Relaxed structures: P63/mmc Cr2AlC(0001) on F-43m AlSb(111)A

9 cells of Cr2AlC(0001) on 4 of AlSb(111)A, with [2-1-10] along [10-1]; the film is strained by +2.9% and +2.9% in the plane and −2.4% along its normal. The learned potential PET-MAD placed the film on the substrate, for up to three pairs of terminations. DFT then relaxed up to 6 Å on each side of the interface, with the rest of the substrate held and the rest of the film rigid, and the same atoms of each slab alone.

The interface (46 Al, 18 C, 36 Cr and 28 Sb atoms), relaxed in r2SCAN+rVV10:
128
Lattice="8.7189 0 0 -4.3594 7.5508 0 0 0 48" pbc="T T F"
Al 0.002 5.039 6.633
Sb 4.36 2.517 7.368
Sb 0.002 2.628 7.743
Sb -2.088 6.24 7.746
Sb 2.092 6.245 7.742
Al 0.003 0.008 8.301
Al 4.361 0.185 8.624
Al 2.34 3.688 8.619
Al 6.38 3.685 8.619
Sb 0.001 0 11.075
Sb 4.36 0.008 11.272
Sb 2.188 3.77 11.269
Sb 6.532 3.77 11.268
Al 2.18 1.258 12.095
Al 6.539 1.258 12.095
Al 0 5.034 12.095
Al 4.359 5.034 12.095
Sb 2.18 1.258 14.765
Sb 6.539 1.258 14.765
Sb 0 5.034 14.765
Sb 4.359 5.034 14.765
Al 0 2.517 15.655
Al 4.359 2.517 15.655
Al -2.18 6.292 15.655
Al 2.18 6.292 15.655
Sb 0 2.517 18.324
Sb 4.359 2.517 18.324
Sb -2.18 6.292 18.324
Sb 2.18 6.292 18.324
Al 0 0 19.214
Al 4.359 0 19.214
Al -2.18 3.775 19.214
Al 2.18 3.775 19.214
Sb 0 0 21.884
Sb 4.359 0 21.884
Sb -2.18 3.775 21.884
Sb 2.18 3.775 21.884
Al 2.18 1.258 22.774
Al 6.539 1.258 22.774
Al 0 5.034 22.774
Al 4.359 5.034 22.774
Sb 2.243 1.207 25.407
Sb -0.038 5.015 25.404
Sb 6.706 1.309 25.488
Sb 4.37 5.123 25.494
Al 4.421 2.535 26.146
Al 2.082 6.319 26.301
Al 0.239 2.596 26.519
Al -2.092 6.3 26.557
Sb 8.594 0.111 28.942
Sb 4.182 2.756 28.856
Sb -1.494 2.95 28.903
Al 1.32 2.913 28.962
Al -2.877 5.314 29.048
Sb 1.356 6.075 28.959
Al -1.414 7.503 29.028
Cr 2.825 1.901 30.935
Cr -0.117 1.919 30.963
Cr 5.699 1.962 31.011
Cr 4.285 4.404 31.014
Cr -2.994 6.915 31.021
Cr 2.794 6.92 31.046
Cr -1.556 4.425 31.09
Cr 1.357 4.461 31.054
Cr -0.067 6.901 31.064
C 1.361 1.064 32.011
C 4.264 1.058 32.011
C 7.161 1.071 32.022
C 2.804 3.581 32.019
C 4.262 6.09 32.044
C -0.087 3.596 32.06
C 5.708 3.587 32.055
C -1.541 6.1 32.073
C 1.364 6.098 32.132
Cr 1.363 2.725 33.047
Cr -0.096 0.24 33.078
Cr 2.807 0.248 33.068
Cr 5.72 0.26 33.083
Cr -1.547 2.736 33.09
Cr 4.24 2.737 33.065
Cr 2.834 5.243 33.089
Cr -3.017 5.268 33.102
Cr -0.096 5.253 33.122
Al -0.093 1.908 35.136
Al 2.804 1.906 35.138
Al 5.711 1.913 35.142
Al -1.558 4.416 35.15
Al 1.365 4.406 35.144
Al 4.262 4.415 35.148
Al 2.812 6.946 35.139
Al -3.002 6.951 35.137
Al -0.102 6.956 35.144
Cr -0.093 0.227 37.194
Cr 2.813 0.227 37.194
Cr 5.72 0.227 37.194
Cr -1.546 2.743 37.194
Cr 1.36 2.743 37.194
Cr 4.267 2.743 37.194
Cr -2.999 5.26 37.194
Cr -0.093 5.26 37.194
Cr 2.813 5.26 37.194
C 1.359 1.066 38.247
C 4.265 1.066 38.247
C 7.172 1.066 38.247
C -0.094 3.583 38.247
C 2.812 3.583 38.247
C 5.718 3.583 38.247
C -1.547 6.1 38.247
C 1.359 6.1 38.247
C 4.265 6.1 38.247
Cr -0.094 1.905 39.268
Cr 2.813 1.905 39.268
Cr 5.719 1.905 39.268
Cr -1.547 4.422 39.268
Cr 1.36 4.422 39.268
Cr 4.266 4.422 39.268
Cr -3 6.939 39.268
Cr -0.094 6.939 39.268
Cr 2.813 6.939 39.268
Al -0.097 0.23 41.393
Al 2.81 0.23 41.393
Al 5.716 0.23 41.393
Al -1.55 2.747 41.393
Al 1.357 2.747 41.393
Al 4.263 2.747 41.393
Al -3.003 5.264 41.393
Al -0.097 5.264 41.393
Al 2.81 5.264 41.393

The strained slab of P63/mmc Cr2AlC(0001) alone (18 Al, 18 C and 36 Cr atoms), relaxed in r2SCAN+rVV10:
72
Lattice="8.7189 0 0 -4.3594 7.5508 0 0 0 24" pbc="T T F"
Cr -0.056 1.888 6.837
Cr 2.85 1.888 6.838
Cr 5.756 1.888 6.837
Cr -1.509 4.405 6.838
Cr 1.397 4.404 6.837
Cr 4.304 4.405 6.837
Cr -2.962 6.921 6.837
Cr -0.056 6.921 6.837
Cr 2.85 6.922 6.837
C 1.4 1.047 7.802
C 4.307 1.047 7.802
C 7.213 1.047 7.801
C -0.053 3.564 7.802
C 2.854 3.564 7.802
C 5.76 3.564 7.802
C -1.506 6.081 7.802
C 1.4 6.08 7.802
C 4.307 6.08 7.801
Cr -0.047 0.204 8.861
Cr 2.86 0.204 8.861
Cr 5.766 0.204 8.861
Cr -1.5 2.721 8.861
Cr 1.407 2.721 8.861
Cr 4.313 2.721 8.861
Cr -2.953 5.238 8.861
Cr -0.047 5.238 8.861
Cr 2.86 5.238 8.861
Al -0.056 1.887 10.923
Al 2.85 1.887 10.923
Al 5.756 1.887 10.923
Al -1.509 4.404 10.923
Al 1.397 4.404 10.923
Al 4.303 4.404 10.923
Al -2.963 6.921 10.923
Al -0.056 6.921 10.923
Al 2.85 6.921 10.923
Cr -0.055 0.208 12.975
Cr 2.852 0.208 12.975
Cr 5.758 0.208 12.975
Cr -1.508 2.724 12.975
Cr 1.399 2.724 12.975
Cr 4.305 2.724 12.975
Cr -2.961 5.242 12.975
Cr -0.055 5.242 12.975
Cr 2.852 5.242 12.975
C 1.397 1.047 14.028
C 4.303 1.047 14.028
C 7.21 1.047 14.028
C -0.056 3.564 14.028
C 2.85 3.564 14.028
C 5.757 3.564 14.028
C -1.509 6.081 14.028
C 1.397 6.081 14.028
C 4.303 6.081 14.028
Cr -0.055 1.886 15.049
Cr 2.851 1.886 15.049
Cr 5.757 1.886 15.049
Cr -1.508 4.403 15.049
Cr 1.398 4.403 15.049
Cr 4.304 4.403 15.049
Cr -2.962 6.92 15.049
Cr -0.055 6.92 15.049
Cr 2.851 6.92 15.049
Al -0.058 0.211 17.174
Al 2.848 0.211 17.174
Al 5.754 0.211 17.174
Al -1.512 2.728 17.174
Al 1.395 2.728 17.174
Al 4.301 2.728 17.174
Al -2.965 5.245 17.174
Al -0.058 5.245 17.174
Al 2.848 5.245 17.174

The interface (46 Al, 18 C, 36 Cr and 28 Sb atoms), relaxed in r2SCAN+rVV10:
128
Lattice="8.7189 0 0 -4.3594 7.5508 0 0 0 50.4" pbc="T T F"
Sb 4.359 2.458 7.228
Sb -2.126 6.327 7.234
Sb 2.126 6.329 7.236
Al 4.357 0.007 8.396
Al 2.756 4.11 8.468
Al 5.966 4.109 8.47
Al 4.362 6.901 8.469
Sb 0.003 0.021 11.058
Sb 4.361 0.006 11.076
Sb -2.167 3.775 11.059
Sb 2.175 3.778 11.059
Al 2.193 1.262 11.946
Al 6.529 1.259 11.945
Al 0.002 5.053 11.945
Al 4.364 5.043 11.956
Sb 2.18 1.258 14.625
Sb 6.539 1.258 14.625
Sb 0 5.034 14.625
Sb 4.359 5.034 14.625
Al 0 2.517 15.515
Al 4.359 2.517 15.515
Al -2.18 6.292 15.515
Al 2.18 6.292 15.515
Sb 0 2.517 18.184
Sb 4.359 2.517 18.184
Sb -2.18 6.292 18.184
Sb 2.18 6.292 18.184
Al 0 0 19.074
Al 4.359 0 19.074
Al -2.18 3.775 19.074
Al 2.18 3.775 19.074
Sb 0 0 21.744
Sb 4.359 0 21.744
Sb -2.18 3.775 21.744
Sb 2.18 3.775 21.744
Al 2.18 1.258 22.634
Al 6.539 1.258 22.634
Al 0 5.034 22.634
Al 4.359 5.034 22.634
Sb 2.18 1.258 25.303
Sb 6.539 1.258 25.303
Sb 0 5.034 25.303
Sb 4.359 5.034 25.303
Al -2.172 6.3 25.784
Al 2.16 6.333 26.211
Al 4.394 2.464 26.323
Al 0.001 2.523 26.36
Al 1.532 3.266 28.378
Sb 1.651 5.928 28.758
Sb 3.865 2.055 28.952
Sb 7.404 1.946 29.109
Sb -2.842 6.241 30.601
Al 0.049 7.333 30.647
Al 5.585 3.306 30.688
Al 2.988 7.201 30.693
Sb 0.604 3.205 30.83
Cr 7.353 2.104 32.661
Cr 4.389 2.075 32.759
Cr 2.951 4.561 32.834
Cr 5.832 4.611 32.806
Cr -1.422 7.044 32.773
Cr 4.422 7.033 32.789
Cr 1.498 7.106 32.78
Cr 1.508 2.101 32.889
Cr 0.068 4.565 32.872
C 5.863 1.241 33.701
C 0.046 1.206 33.753
C 2.951 1.191 33.764
C -1.414 3.732 33.772
C 4.415 3.724 33.803
C 0.047 6.258 33.801
C 2.949 6.257 33.794
C 1.503 3.746 33.885
C -2.857 6.246 33.867
Cr 1.51 0.375 34.839
Cr 4.408 0.399 34.813
Cr 7.31 0.419 34.786
Cr 5.875 2.876 34.804
Cr 0.013 2.869 34.862
Cr 2.985 2.884 34.858
Cr -1.403 5.413 34.863
Cr 1.51 5.436 34.863
Cr 4.391 5.401 34.856
Al 1.499 2.049 36.905
Al 7.296 2.049 36.903
Al 4.416 2.054 36.901
Al 0.046 4.571 36.908
Al 2.95 4.571 36.91
Al 5.855 4.557 36.898
Al -1.403 7.1 36.897
Al 1.502 7.11 36.895
Al 4.39 7.104 36.898
Cr 1.499 0.378 38.953
Cr 4.406 0.378 38.953
Cr 7.312 0.378 38.953
Cr 0.046 2.895 38.953
Cr 2.953 2.895 38.953
Cr 5.859 2.895 38.953
Cr -1.407 5.412 38.953
Cr 1.499 5.412 38.953
Cr 4.406 5.412 38.953
C 0.045 1.218 40.005
C 2.951 1.218 40.005
C 5.857 1.218 40.005
C -1.408 3.735 40.005
C 1.498 3.735 40.005
C 4.404 3.735 40.005
C -2.861 6.251 40.005
C 0.045 6.251 40.005
C 2.951 6.251 40.005
Cr 1.499 2.056 41.027
Cr 4.405 2.056 41.027
Cr 7.311 2.056 41.027
Cr 0.046 4.573 41.027
Cr 2.952 4.573 41.027
Cr 5.858 4.573 41.027
Cr -1.408 7.09 41.027
Cr 1.499 7.09 41.027
Cr 4.405 7.09 41.027
Al 1.496 0.382 43.152
Al 4.402 0.382 43.152
Al 7.308 0.382 43.152
Al 0.042 2.899 43.152
Al 2.949 2.899 43.152
Al 5.855 2.899 43.152
Al -1.411 5.415 43.152
Al 1.496 5.415 43.152
Al 4.402 5.415 43.152
